Relaxed structures from a DFT study of randomly placed H atoms on N sites in Ta2N (P-3m1); 6.1 per 100 lattice sites, or 18% of the N sites

They can include metastable forms, forms that only their symmetry keeps from distorting, and reference structures, such as a clean host or a free molecule. Many lattices were held, and may come from another functional. Learned potentials proposed many of the starting structures, and made any amorphous part.

A periodic cell (12 H, 54 N and 132 Ta atoms), relaxed in PBEsol with the lattice free:
198
Lattice="6.1048 -5.2671 9.7282 9.1659 10.5764 0.0155 -7.6092 7.9237 9.7443" pbc="T T T"
Ta 0.014 1.75 1.235
Ta 4.609 4.379 1.273
Ta 6.121 7.032 1.262
Ta 7.645 9.689 1.261
Ta 1.543 0.896 3.613
Ta 4.589 0.888 3.639
Ta 0.016 3.519 3.616
Ta 3.054 3.517 3.643
Ta 1.526 6.153 3.623
Ta 4.587 6.163 3.626
Ta 7.647 6.164 3.63
Ta 3.045 8.815 3.626
Ta 6.111 8.814 3.632
Ta 9.18 8.819 3.638
Ta 4.573 11.462 3.625
Ta 7.655 11.469 3.627
Ta 6.127 3.525 3.661
N -1.516 2.647 4.849
N 3.069 0.013 4.87
N 4.585 2.636 4.884
H 1.521 2.656 4.863
N -0.008 5.28 4.866
N 3.045 5.276 4.877
N 6.115 5.297 4.888
N 9.181 5.297 4.885
N 1.515 7.93 4.86
N 4.573 7.921 4.867
N 7.652 7.94 4.874
N 10.724 7.928 4.883
N 3.03 10.596 4.867
N 6.101 10.584 4.861
N 9.178 10.592 4.872
N 4.567 13.238 4.868
Ta 1.535 -0.86 6.094
Ta 4.617 -0.883 6.115
Ta 0.008 1.762 6.098
Ta 3.055 1.768 6.11
Ta 6.123 1.763 6.127
Ta -1.521 4.394 6.089
Ta 1.517 4.393 6.13
Ta 4.57 4.404 6.119
Ta 7.646 4.416 6.127
Ta -0.013 7.049 6.1
Ta 3.045 7.053 6.107
Ta 6.112 7.066 6.123
Ta 9.178 7.059 6.127
Ta 12.24 7.056 6.141
Ta 1.518 9.702 6.097
Ta 4.564 9.694 6.102
Ta 7.632 9.705 6.106
Ta 6.096 12.34 6.082
Ta 3.049 12.353 6.137
Ta 4.563 14.982 6.115
Ta 3.052 -1.719 8.488
Ta 6.108 -1.739 8.508
Ta 1.514 0.913 8.479
Ta 4.573 0.9 8.488
Ta 7.643 0.893 8.5
Ta -3.037 3.497 8.458
Ta -0.021 3.544 8.492
Ta 3.053 3.532 8.503
Ta 6.11 3.545 8.493
Ta 9.173 3.541 8.5
Ta 12.226 3.538 8.516
Ta -4.528 6.138 8.524
Ta -1.5 6.157 8.472
Ta 1.524 6.202 8.483
Ta 4.564 6.207 8.488
Ta 7.627 6.194 8.497
Ta 10.692 6.198 8.498
Ta 13.76 6.188 8.503
Ta -3 8.773 8.502
Ta 0.003 8.821 8.467
Ta 3.057 8.854 8.482
Ta 6.107 8.86 8.493
Ta 9.154 8.859 8.489
Ta -1.487 11.427 8.511
Ta 1.541 11.438 8.5
Ta 4.615 11.465 8.489
Ta 7.629 11.489 8.475
Ta 0.039 14.063 8.523
Ta 3.1 14.087 8.515
N 4.586 -2.611 9.728
N 7.664 -2.637 9.736
H 3.059 0.023 9.739
N 6.101 0.017 9.738
N 9.18 0.001 9.743
H -1.555 2.64 9.738
N 10.704 2.645 9.741
N 1.519 2.652 9.739
N 4.564 2.657 9.74
N 7.64 2.653 9.74
H -3.016 5.256 9.74
N -0.004 5.294 9.732
N 3.038 5.331 9.731
N 6.095 5.308 9.739
N 9.163 5.327 9.738
N 12.222 5.318 9.742
N -1.497 7.918 9.741
N 4.577 7.963 9.733
N 7.617 7.968 9.738
N 10.691 7.979 9.74
N 3.066 10.585 9.746
H 6.122 10.629 9.718
N 9.16 10.614 9.735
N -7.594 7.923 9.753
N -4.518 7.908 9.755
H 1.499 7.959 9.771
H -2.977 10.544 9.776
H 0.012 10.526 9.758
N -1.491 13.179 9.761
N 1.562 13.193 9.765
N 4.612 13.201 9.758
N 0.043 15.832 9.768
N 3.111 15.833 9.774
Ta 4.577 -0.858 10.98
Ta 7.662 -0.875 10.973
Ta 0.01 1.767 10.979
Ta 3.049 1.769 10.985
Ta 6.095 1.77 10.981
Ta 9.172 1.779 10.982
Ta -1.536 4.386 10.98
Ta 1.508 4.425 10.96
Ta 4.571 4.432 10.969
Ta 7.632 4.431 10.977
Ta 10.692 4.433 10.985
Ta -6.05 7.02 10.997
Ta -3.005 7.029 11.015
Ta -0.001 7.058 10.992
Ta 3.029 7.092 10.961
Ta 6.099 7.089 10.99
Ta 9.161 7.085 10.98
Ta 12.221 7.09 10.987
Ta -4.516 9.669 10.989
Ta -1.476 9.671 11.021
Ta 1.523 9.689 11.006
Ta 4.577 9.703 10.981
Ta 7.634 9.731 10.962
Ta 10.704 9.733 10.971
Ta 0.024 12.293 11.005
Ta 3.075 12.31 11.02
Ta 6.116 12.342 11.013
Ta 4.636 14.948 11.016
Ta 1.57 14.96 11.014
Ta 3.025 -1.728 13.348
Ta 3.037 3.566 13.343
Ta 6.082 3.558 13.347
Ta 4.573 6.196 13.342
Ta 7.626 6.207 13.346
Ta 9.146 8.856 13.338
Ta 1.502 0.908 13.362
Ta 4.568 0.906 13.359
Ta 0.035 3.528 13.361
Ta -4.531 6.163 13.379
Ta -1.463 6.166 13.395
Ta 1.561 6.172 13.362
Ta 0.043 8.789 13.404
Ta 3.109 8.827 13.375
Ta 6.143 8.863 13.362
Ta 1.573 11.457 13.397
Ta 4.636 11.466 13.395
Ta 7.668 11.47 13.395
Ta 3.102 14.096 13.383
Ta 6.162 14.095 13.409
N 3.031 0.024 14.601
N -1.488 2.652 14.63
N 1.533 2.664 14.611
N 4.566 2.666 14.594
N -2.997 5.288 14.625
H 0.052 5.293 14.602
H 3.037 5.308 14.606
N 6.092 5.326 14.59
N -1.477 7.916 14.631
N 1.572 7.922 14.623
N 4.606 7.945 14.611
N 7.642 7.97 14.608
N 0.053 10.56 14.636
N 3.102 10.571 14.628
H 6.164 10.584 14.627
H 9.158 10.58 14.605
N 4.634 13.215 14.639
Ta 3.037 1.782 15.844
Ta 4.557 4.428 15.808
Ta 0.011 1.785 15.891
Ta -1.473 4.413 15.877
Ta 1.554 4.427 15.863
Ta 0.065 7.041 15.891
Ta 3.072 7.049 15.865
Ta 6.104 7.072 15.851
Ta 1.574 9.689 15.88
Ta 4.633 9.708 15.87
Ta 7.644 9.715 15.879
Ta 3.111 12.329 15.875
Ta 6.162 12.327 15.893
Ta 3.097 8.797 18.233
Ta 0.058 3.529 18.25
Ta 1.584 6.171 18.27
Ta 7.679 11.465 18.28

A periodic cell (12 H, 54 N and 132 Ta atoms), relaxed in PBEsol with the lattice free:
198
Lattice="10.6847 7.9375 0.0117 -4.5502 7.9175 9.7377 7.6318 -7.9168 9.7453" pbc="T T T"
Ta 4.596 4.391 1.239
Ta 9.155 7.053 1.243
Ta 3.061 1.778 1.254
Ta 7.618 4.402 1.258
Ta 3.062 -1.764 3.621
Ta 1.541 0.884 3.618
Ta 4.589 0.88 3.64
Ta 7.65 0.874 3.647
Ta 0.026 3.533 3.618
Ta 3.054 3.544 3.63
Ta 6.095 3.549 3.645
Ta 9.158 3.51 3.632
Ta 4.578 6.189 3.607
Ta 7.635 6.187 3.623
Ta 10.675 6.182 3.628
Ta 9.157 8.809 3.632
N 4.585 -2.647 4.876
N 3.06 -0.003 4.874
N 6.121 -0.004 4.879
N 7.641 2.643 4.878
N 10.683 2.637 4.864
N 1.537 2.659 4.867
N 4.585 2.665 4.875
N 0.014 5.29 4.871
H 3.042 5.329 4.877
N 6.107 5.3 4.87
N 9.143 5.295 4.868
N 12.208 5.286 4.867
N 4.593 7.925 4.868
H 7.628 7.933 4.881
N 10.685 7.942 4.87
N 9.169 10.578 4.875
Ta 6.123 -3.521 6.126
Ta 4.579 -0.88 6.133
Ta 7.656 -0.868 6.12
Ta 9.175 1.748 6.111
Ta -0.005 1.753 6.103
Ta 3.051 1.782 6.097
Ta 6.127 1.758 6.106
Ta 12.195 1.754 6.112
Ta -1.513 4.399 6.122
Ta 1.538 4.426 6.118
Ta 4.567 4.429 6.098
Ta 7.631 4.419 6.125
Ta 10.676 4.413 6.095
Ta 13.736 4.415 6.123
Ta 0.041 7.036 6.125
Ta 6.107 7.046 6.127
Ta 3.057 7.052 6.148
Ta 9.145 7.058 6.112
Ta 12.212 7.057 6.107
Ta 4.596 9.672 6.12
Ta 7.647 9.673 6.125
Ta 7.622 -4.386 8.515
Ta 9.152 -1.75 8.513
Ta 12.211 -1.77 8.516
Ta 3.038 -1.748 8.499
Ta 6.095 -1.734 8.496
Ta 1.558 0.872 8.482
Ta 4.58 0.914 8.489
Ta 7.628 0.917 8.509
Ta 10.683 0.91 8.532
Ta 13.715 0.909 8.517
Ta 16.79 0.913 8.513
Ta 0.037 3.505 8.482
Ta 3.086 3.513 8.497
Ta 6.111 3.53 8.483
Ta 9.192 3.533 8.486
Ta 12.201 3.537 8.481
Ta 15.238 3.563 8.506
Ta 4.609 6.149 8.512
Ta -1.489 6.161 8.487
Ta 1.552 6.16 8.521
Ta 7.677 6.166 8.497
Ta 10.711 6.15 8.477
Ta 0.045 8.826 8.513
Ta 3.073 8.825 8.513
Ta 6.119 8.816 8.507
Ta 9.205 8.797 8.517
Ta 4.602 11.445 8.503
Ta 7.667 11.445 8.5
Ta 6.139 14.094 8.51
N 6.098 -5.268 9.746
N 4.561 -2.627 9.75
N 13.739 -2.638 9.747
N 3.057 0.004 9.744
N 6.081 0.024 9.744
N 9.156 0.022 9.746
N 15.251 0.021 9.743
N 1.546 2.631 9.738
H 4.59 2.642 9.722
N 7.641 2.666 9.742
H 10.698 2.689 9.735
N 0.031 5.283 9.747
N 6.134 5.275 9.745
N 9.183 5.281 9.747
N -1.484 7.934 9.743
N 4.608 7.935 9.738
N 7.673 7.911 9.743
H 0.075 10.557 9.728
N 6.13 10.567 9.749
N 9.2 10.554 9.744
N 4.601 13.199 9.747
N 7.673 13.207 9.747
N 6.13 15.849 9.747
N 9.167 -5.271 9.758
N 7.611 -2.613 9.75
N 10.688 -2.637 9.753
N 12.208 0.022 9.756
N 13.712 2.672 9.759
N 3.075 5.275 9.751
H 12.189 5.296 9.764
N 1.564 7.936 9.752
H 10.725 7.907 9.753
H 3.039 10.57 9.768
Ta 7.624 -6.162 10.998
Ta 6.088 -3.516 10.994
Ta 9.166 -3.511 10.982
Ta 4.56 -0.874 11.003
Ta 7.612 -0.866 10.978
Ta 13.727 -0.866 10.989
Ta 10.68 -0.846 10.973
Ta 3.056 1.761 10.984
Ta 6.088 1.779 10.973
Ta 9.158 1.782 10.988
Ta 12.199 1.799 11.019
Ta 15.251 1.788 10.992
Ta -1.495 4.389 10.984
Ta 1.56 4.395 10.99
Ta 4.597 4.396 10.984
Ta 7.65 4.392 11.01
Ta 10.692 4.43 11.019
Ta 13.7 4.425 11.001
Ta -3.022 7.035 10.983
Ta 6.138 7.035 10.969
Ta 9.206 7.029 10.994
Ta 12.21 7.048 11.015
Ta 0.026 7.062 10.991
Ta 3.088 7.062 10.991
Ta 1.563 9.69 11.025
Ta 4.603 9.7 10.975
Ta 7.679 9.672 10.983
Ta 10.709 9.667 11.004
Ta 6.125 12.319 10.995
Ta 7.647 0.888 13.346
Ta 6.142 8.804 13.333
Ta 6.139 -1.741 13.362
Ta 9.172 -1.745 13.35
Ta 1.579 0.893 13.381
Ta 4.607 0.897 13.384
Ta 10.705 0.874 13.375
Ta 13.767 0.893 13.371
Ta 0.044 3.519 13.356
Ta 3.1 3.513 13.382
Ta 6.116 3.514 13.39
Ta 9.173 3.524 13.379
Ta 12.236 3.536 13.404
Ta 15.282 3.533 13.378
Ta 1.582 6.161 13.364
Ta 4.627 6.151 13.36
Ta 7.642 6.181 13.366
Ta 10.691 6.184 13.414
Ta 13.77 6.179 13.396
Ta 9.181 8.805 13.392
Ta 7.67 11.434 13.366
N 4.611 -2.639 14.62
N 3.084 0.009 14.627
N 6.143 0.014 14.616
H 9.181 -0.02 14.633
N 1.57 2.647 14.622
H 4.62 2.647 14.648
N 7.649 2.64 14.616
N 10.687 2.648 14.621
N 13.759 2.636 14.63
N 3.101 5.281 14.618
N 6.13 5.287 14.621
N 9.164 5.303 14.623
N 12.243 5.295 14.637
H 4.653 7.918 14.618
H 7.617 7.925 14.619
N 10.705 7.944 14.635
N 9.195 10.564 14.62
Ta 9.176 1.745 15.833
Ta 4.607 -0.868 15.868
Ta 3.091 1.767 15.874
Ta 6.144 1.751 15.866
Ta 4.612 4.413 15.886
Ta 7.644 4.421 15.86
Ta 10.698 4.416 15.861
Ta 13.757 4.407 15.882
Ta 6.13 7.061 15.886
Ta 9.163 7.065 15.873
Ta 12.233 7.057 15.883
Ta 10.698 9.692 15.875
Ta 9.196 3.522 18.212
Ta 10.714 6.16 18.242
Ta 4.625 0.891 18.254
Ta 6.145 3.522 18.253

A periodic cell (12 H, 54 N and 132 Ta atoms), relaxed in PBEsol with the lattice free:
198
Lattice="-6.0709 5.2761 9.7238 -10.6981 -7.939 -4.8874 3.0604 -10.5634 9.7336" pbc="T T T"
Ta -10.65 -9.705 -1.27
Ta -12.183 -7.059 -1.26
Ta -9.119 -7.075 -1.277
Ta -7.59 -4.453 -1.26
Ta -4.578 -4.456 -1.266
H -9.131 -10.571 -0.012
N -7.61 -7.955 -0.01
N -10.656 -7.946 -0.02
N -12.186 -5.296 -0.028
N -9.116 -5.313 -0.023
H -6.084 -5.331 -0.009
N -4.583 -2.664 -0.021
Ta -7.616 -11.428 1.211
Ta -9.133 -8.841 1.229
Ta -10.657 -6.185 1.22
Ta -7.593 -6.205 1.241
Ta -9.116 -3.551 1.21
Ta -6.091 -3.545 1.241
Ta -3.081 -3.537 1.245
Ta -4.576 -0.886 1.24
Ta -1.564 -0.882 1.232
Ta -6.115 -8.828 1.284
Ta -4.592 -6.193 1.256
Ta -7.644 -14.959 3.594
Ta -9.148 -12.354 3.608
Ta -6.122 -12.336 3.62
Ta -10.687 -9.712 3.608
Ta -7.631 -9.708 3.639
Ta -12.21 -7.072 3.582
Ta -9.155 -7.062 3.591
Ta -6.107 -7.054 3.644
Ta -3.05 -7.039 3.637
Ta -13.737 -4.421 3.599
Ta -10.696 -4.405 3.574
Ta -7.644 -4.399 3.611
Ta -4.566 -4.407 3.63
Ta -1.493 -4.387 3.619
Ta -9.158 -1.777 3.578
Ta -6.086 -1.767 3.616
Ta -3.023 -1.761 3.619
Ta -4.548 0.885 3.632
Ta -4.578 -9.688 3.658
N -10.683 -7.949 4.838
N -12.209 -5.302 4.821
N -9.176 -5.279 4.83
H -10.671 -2.662 4.786
N -13.745 -2.648 4.833
N -7.646 -2.647 4.848
N -6.129 -15.845 4.853
H -7.627 -13.219 4.855
N -4.6 -13.222 4.853
N -9.165 -10.59 4.859
N -6.125 -10.583 4.88
N -3.055 -10.57 4.87
N -7.642 -7.923 4.867
N -4.584 -7.927 4.883
N -1.512 -7.9 4.87
N -6.108 -5.284 4.857
N -3.037 -5.279 4.865
N 0.022 -5.254 4.86
N -4.559 -2.638 4.855
N -1.489 -2.638 4.865
N -9.152 -0.027 4.852
N -6.092 0.001 4.86
N -3.021 -0.001 4.867
Ta -13.748 -6.2 6.049
Ta -7.666 -16.738 6.091
Ta -9.164 -14.106 6.077
Ta -6.138 -14.097 6.107
Ta -10.684 -11.482 6.081
Ta -7.656 -11.475 6.112
Ta -4.605 -11.466 6.1
Ta -1.528 -11.449 6.083
Ta -12.222 -8.836 6.09
Ta -9.17 -8.811 6.104
Ta -6.113 -8.803 6.121
Ta -3.045 -8.802 6.101
Ta 0.013 -8.791 6.098
Ta -10.697 -6.167 6.057
Ta -7.648 -6.156 6.084
Ta -4.577 -6.154 6.106
Ta -1.514 -6.147 6.114
Ta 1.542 -6.123 6.099
Ta -15.278 -3.553 6.067
Ta -12.234 -3.542 6.053
Ta -9.189 -3.517 6.072
Ta -6.109 -3.517 6.077
Ta -3.037 -3.514 6.1
Ta 0.047 -3.502 6.11
Ta -13.726 -0.903 6.072
Ta -10.677 -0.911 6.068
Ta -7.635 -0.902 6.109
Ta -4.562 -0.872 6.091
Ta -1.492 -0.886 6.113
Ta -6.085 1.76 6.105
Ta -3.026 1.776 6.101
Ta -10.652 -14.961 8.45
Ta -15.201 -7.035 8.445
Ta -12.163 -7.033 8.445
Ta -13.677 -4.418 8.437
Ta -7.613 -4.384 8.447
Ta -7.605 -14.979 8.474
Ta -3.018 -12.358 8.461
Ta -12.167 -12.337 8.46
Ta -9.136 -12.336 8.486
Ta -6.054 -12.334 8.489
Ta -0.013 -12.327 8.479
Ta -13.692 -9.688 8.461
Ta -10.648 -9.698 8.459
Ta -7.603 -9.678 8.468
Ta -4.547 -9.694 8.477
Ta -1.515 -9.698 8.465
Ta 1.506 -9.698 8.484
Ta -3.057 -7.062 8.477
Ta 0.021 -7.056 8.478
Ta -9.144 -7.009 8.467
Ta -6.11 -7.016 8.478
Ta -10.645 -4.396 8.46
Ta -4.576 -4.411 8.475
Ta -1.528 -4.41 8.473
Ta -12.155 -1.827 8.458
Ta -9.136 -1.795 8.486
Ta -6.083 -1.799 8.478
Ta -3.056 -1.788 8.483
Ta -7.619 0.849 8.465
Ta -4.566 0.847 8.477
Ta -6.106 3.51 8.475
H -10.677 -13.217 9.701
N -7.607 -13.223 9.714
N -4.541 -13.231 9.714
N -12.169 -10.565 9.712
N -9.128 -10.554 9.714
N -6.068 -10.565 9.723
H -3.01 -10.585 9.729
H -0.019 -10.576 9.726
N 3.037 -10.566 9.731
N -13.691 -7.922 9.691
N -10.651 -7.91 9.704
N -7.613 -7.916 9.714
N -4.567 -7.929 9.72
N -1.516 -7.938 9.717
N 1.529 -7.932 9.729
H -12.154 -5.268 9.721
H -6.1 -5.268 9.73
N -3.04 -5.293 9.722
N 0.002 -5.296 9.72
H -10.651 -2.688 9.74
N -7.612 -2.667 9.732
H -4.583 -2.679 9.724
N -1.526 -2.655 9.732
N -9.143 -0.035 9.727
N -6.1 -0.03 9.723
N -3.035 -0.024 9.716
N -7.624 2.612 9.714
N -4.576 2.625 9.709
H -9.14 -5.269 9.75
Ta -9.143 -14.098 10.936
Ta -7.617 -11.456 10.943
Ta -12.173 -8.78 10.945
Ta -10.65 -11.456 10.955
Ta -4.536 -11.448 10.958
Ta -9.126 -8.778 10.969
Ta -6.067 -8.795 10.967
Ta -3.025 -8.835 10.971
Ta -0.011 -8.836 10.978
Ta -10.652 -6.156 10.994
Ta -4.577 -6.152 10.964
Ta -1.529 -6.185 10.97
Ta -7.607 -6.146 10.967
Ta -9.119 -3.551 11.012
Ta -6.096 -3.542 10.991
Ta -3.059 -3.541 10.97
Ta -7.617 -0.919 10.989
Ta -4.566 -0.921 10.964
Ta -6.102 1.736 10.958
Ta -12.214 -12.336 13.331
Ta -9.14 -12.342 13.331
Ta -10.68 -9.689 13.326
Ta -7.613 -9.715 13.331
Ta -9.124 -7.052 13.345
Ta -6.076 -7.049 13.348
Ta -3.008 -7.035 13.329
Ta -4.556 -9.692 13.351
Ta -7.59 -4.394 13.374
Ta -4.529 -4.391 13.363
Ta -6.057 -1.75 13.36
N -9.141 -10.586 14.568
N -7.611 -7.945 14.577
N -4.551 -7.937 14.583
N -1.491 -7.903 14.586
N -6.051 -5.284 14.588
N -2.996 -5.279 14.589
N -4.52 -2.623 14.6
Ta -9.136 -8.82 15.815
Ta -6.083 -8.813 15.837
Ta -4.53 -6.169 15.821
Ta -1.477 -6.153 15.837
Ta -2.994 -3.511 15.844
